Relaxed point defects in Ca3Cd2O5 (R-3m)

Each is one defect in a periodic cell, named by the atoms that it adds and removes. Nearby atoms may have rearranged, and its site needn't be the most stable one. Unless it was free, the lattice is the bulk crystal's, which may come from another functional.

One interstitial H atom (Ca27Cd18HO45, charge +1), loosely relaxed in r2SCAN+rVV10:
91
Lattice="-10.1181 0 0 -5.0591 8.7626 0 -3.3727 1.9472 -13.4742" pbc="T T T"
Ca -3.372 1.947 -13.46
O -13.492 5.881 -12.197
O -15.142 8.738 -12.198
O -11.84 8.739 -12.197
O -11.835 2.9 -12.079
O -8.433 2.909 -12.144
O -5.032 2.902 -12.082
O -10.127 5.843 -12.144
O -6.739 5.844 -12.143
O -8.432 8.795 -12.079
Cd -13.491 4.084 -10.855
Cd -16.693 9.638 -10.857
Cd -10.284 9.641 -10.855
Cd -10.114 3.896 -10.796
Cd -6.749 3.896 -10.797
Cd -15.176 6.815 -10.804
Cd -11.805 6.815 -10.804
Cd -8.432 6.811 -10.797
Cd -13.49 9.734 -10.804
H -3.362 1.94 -10.342
O -10.123 1.939 -9.451
O -6.737 1.939 -9.451
O -11.814 4.868 -9.451
O -13.488 7.79 -9.466
O -10.121 7.801 -9.45
O -6.739 7.801 -9.45
O -3.376 1.951 -9.379
O -8.429 4.87 -9.446
O -5.046 4.868 -9.45
Ca -11.763 2.945 -8.093
Ca -8.431 2.916 -8.121
Ca -5.103 2.946 -8.091
Ca -13.49 5.846 -8.106
Ca -10.121 5.842 -8.119
Ca -6.741 5.843 -8.121
Ca -8.432 8.714 -8.093
Ca -15.172 8.758 -8.107
Ca -11.808 8.759 -8.105
O -5.053 0.979 -6.751
O -1.694 0.979 -6.753
O -3.374 3.886 -6.75
O -10.115 3.896 -6.744
O -6.752 3.897 -6.743
O -15.176 6.816 -6.738
O -11.807 6.816 -6.737
O -8.433 6.811 -6.744
O -13.492 9.735 -6.739
Ca -10.117 1.947 -5.344
Ca -6.752 1.947 -5.343
Ca -3.374 1.947 -5.347
Ca -11.804 4.871 -5.341
Ca -8.434 4.869 -5.345
Ca -5.064 4.873 -5.343
Ca -13.493 7.791 -5.339
Ca -10.121 7.787 -5.342
Ca -6.746 7.788 -5.345
O -11.806 2.915 -4.031
O -8.436 2.915 -4.029
O -5.064 2.92 -4.03
O -13.497 5.839 -4.03
O -10.121 5.84 -4.029
O -6.746 5.843 -4.029
O -15.183 8.762 -4.029
O -11.808 8.763 -4.03
O -8.432 8.761 -4.031
Cd -8.436 0.969 -2.677
Cd -5.057 0.978 -2.684
Cd -1.685 0.971 -2.678
Cd -10.118 3.888 -2.686
Cd -6.744 3.893 -2.684
Cd -3.377 3.889 -2.685
Cd -11.811 6.818 -2.685
Cd -8.428 6.817 -2.685
Cd -5.058 6.82 -2.677
O -10.116 1.943 -1.313
O -6.745 1.947 -1.319
O -3.37 1.947 -1.317
O -11.816 4.862 -1.343
O -8.419 4.862 -1.341
O -5.057 4.87 -1.319
O -13.493 7.791 -1.312
O -10.117 7.804 -1.343
O -6.74 7.791 -1.313
Ca -10.119 5.842 -0.056
Ca -6.74 0.004 -0.021
Ca -3.378 0.003 -0.022
Ca -8.425 2.922 -0.021
Ca -5.059 2.92 0.001
Ca -1.691 2.923 -0.022
Ca -6.744 5.834 -0.021
Ca -3.373 5.835 -0.022

One interstitial H atom (Ca27Cd18HO45, charge -1), loosely relaxed in r2SCAN+rVV10:
91
Lattice="-10.1181 0 0 -5.0591 8.7626 0 -3.3727 1.9472 -13.4742" pbc="T T T"
Ca -11.805 4.867 -13.469
Ca -6.748 7.784 -13.402
O -6.747 5.657 -12.264
O -15.021 8.851 -12.258
O -8.591 8.85 -12.263
O -8.439 2.923 -12.167
O -5.052 2.924 -12.167
O -11.805 8.754 -12.166
O -11.806 2.909 -12.147
O -13.498 5.843 -12.145
O -10.112 5.844 -12.146
H -6.76 7.787 -11.27
Cd -13.496 3.89 -10.81
Cd -10.113 3.89 -10.812
Cd -6.745 3.893 -10.817
Cd -15.232 6.847 -10.796
Cd -11.805 6.821 -10.811
Cd -8.38 6.844 -10.8
Cd -16.862 9.671 -10.798
Cd -13.488 9.737 -10.817
Cd -10.118 9.736 -10.818
O -6.741 1.948 -9.451
O -8.43 4.877 -9.451
O -10.107 7.784 -9.45
O -10.121 1.945 -9.449
O -3.362 1.943 -9.449
O -11.801 4.868 -9.448
O -5.057 4.877 -9.449
O -13.494 7.785 -9.449
O -6.74 7.791 -9.067
Ca -11.803 2.911 -8.135
Ca -8.428 2.92 -8.136
Ca -5.057 2.92 -8.137
Ca -13.495 5.843 -8.135
Ca -10.111 5.843 -8.135
Ca -6.745 5.822 -8.081
Ca -15.159 8.772 -8.081
Ca -11.802 8.762 -8.135
Ca -8.445 8.77 -8.08
O -11.802 1.015 -6.688
O -8.413 0.984 -6.723
O -5.077 0.984 -6.724
O -13.491 3.894 -6.747
O -10.116 3.892 -6.746
O -6.744 3.873 -6.723
O -15.14 6.794 -6.689
O -11.805 6.815 -6.746
O -8.467 6.792 -6.69
Ca -11.806 4.868 -5.361
Ca -6.744 7.788 -5.365
Ca -6.746 1.947 -5.347
Ca -10.115 1.956 -5.345
Ca -3.376 1.957 -5.347
Ca -8.438 4.861 -5.346
Ca -5.053 4.861 -5.345
Ca -13.482 7.787 -5.344
Ca -10.129 7.786 -5.348
O -8.434 8.76 -4.058
O -11.807 2.929 -4.034
O -8.434 2.919 -4.031
O -5.06 2.921 -4.026
O -13.486 5.835 -4.032
O -10.129 5.835 -4.035
O -6.745 5.839 -4.039
O -15.178 8.758 -4.039
O -11.807 8.758 -4.025
Cd -8.433 0.969 -2.683
Cd -5.057 0.971 -2.692
Cd -1.689 0.971 -2.698
Cd -10.124 3.897 -2.682
Cd -6.743 3.896 -2.685
Cd -3.37 3.9 -2.667
Cd -11.809 6.808 -2.667
Cd -8.433 6.817 -2.698
Cd -5.055 6.812 -2.674
O -3.37 1.928 -1.369
O -10.103 1.956 -1.356
O -6.762 1.957 -1.354
O -8.432 4.852 -1.356
O -10.1 7.797 -1.367
O -6.761 7.798 -1.371
O -11.811 4.874 -1.33
O -5.051 4.874 -1.337
O -13.491 7.778 -1.335
Ca -10.124 0.012 -0.028
Ca -6.741 0.013 -0.028
Ca -11.794 2.908 -0.025
Ca -5.069 2.907 -0.03
Ca -10.103 5.836 -0.025
Ca -6.761 5.837 -0.03
Ca -8.431 8.762 -0.001

One interstitial H atom (Ca27Cd18HO45, atomic moments summing to 0.7 μB), loosely relaxed in r2SCAN+rVV10:
91
Lattice="-10.1181 0 0 -5.0591 8.7626 0 -3.3727 1.9472 -13.4742" pbc="T T T"
Ca -3.373 1.947 -13.453
Ca -8.431 4.868 -13.473
O -8.43 2.912 -12.161
O -10.125 5.846 -12.16
O -6.737 5.846 -12.159
O -13.491 5.883 -12.21
O -15.139 8.738 -12.212
O -11.841 8.74 -12.212
O -11.814 2.914 -12.119
O -5.049 2.916 -12.119
O -8.43 8.774 -12.118
Cd -13.49 4.07 -10.867
Cd -16.705 9.647 -10.87
Cd -10.274 9.647 -10.867
Cd -10.118 3.895 -10.802
Cd -6.746 3.893 -10.801
Cd -15.178 6.814 -10.804
Cd -11.803 6.815 -10.804
Cd -8.433 6.817 -10.801
Cd -13.49 9.738 -10.804
H -3.364 1.938 -10.251
O -10.122 1.942 -9.431
O -6.741 1.942 -9.43
O -11.812 4.868 -9.431
O -8.431 4.869 -9.433
O -5.052 4.868 -9.431
O -13.491 7.788 -9.448
O -10.121 7.795 -9.429
O -6.743 7.794 -9.43
O -3.376 1.95 -9.286
Ca -11.76 2.947 -8.083
Ca -8.432 2.919 -8.122
Ca -5.106 2.948 -8.082
Ca -13.491 5.842 -8.111
Ca -10.12 5.841 -8.121
Ca -6.744 5.841 -8.122
Ca -8.432 8.709 -8.084
Ca -15.176 8.76 -8.113
Ca -11.806 8.76 -8.111
O -8.433 0.972 -6.734
O -5.058 0.974 -6.734
O -1.688 0.975 -6.735
O -10.112 3.898 -6.729
O -6.755 3.899 -6.728
O -3.374 3.893 -6.733
O -11.806 6.815 -6.732
O -8.433 6.807 -6.729
O -5.059 6.816 -6.733
Ca -3.373 1.947 -5.351
Ca -10.116 1.944 -5.342
Ca -6.753 1.944 -5.342
Ca -11.806 4.873 -5.34
Ca -8.433 4.869 -5.342
Ca -5.061 4.875 -5.342
Ca -13.493 7.79 -5.345
Ca -10.124 7.787 -5.341
Ca -6.742 7.788 -5.343
O -11.805 2.916 -4.04
O -8.435 2.915 -4.036
O -5.063 2.92 -4.041
O -13.495 5.842 -4.037
O -10.121 5.84 -4.036
O -6.745 5.843 -4.036
O -15.179 8.76 -4.035
O -11.81 8.762 -4.037
O -8.431 8.761 -4.04
Cd -8.436 0.969 -2.676
Cd -5.058 0.978 -2.688
Cd -1.684 0.971 -2.678
Cd -10.119 3.887 -2.687
Cd -6.743 3.891 -2.687
Cd -3.378 3.889 -2.688
Cd -11.81 6.817 -2.686
Cd -8.428 6.818 -2.687
Cd -5.058 6.82 -2.676
O -11.816 4.861 -1.353
O -8.421 4.862 -1.352
O -10.118 7.802 -1.353
O -10.118 1.943 -1.323
O -6.742 1.948 -1.331
O -3.374 1.949 -1.331
O -5.058 4.866 -1.331
O -13.494 7.791 -1.321
O -6.741 7.791 -1.324
Ca -10.119 5.841 -0.058
Ca -6.738 0.005 -0.024
Ca -3.378 0.005 -0.025
Ca -8.424 2.922 -0.024
Ca -1.693 2.922 -0.025
Ca -6.743 5.834 -0.025
Ca -3.374 5.833 -0.025
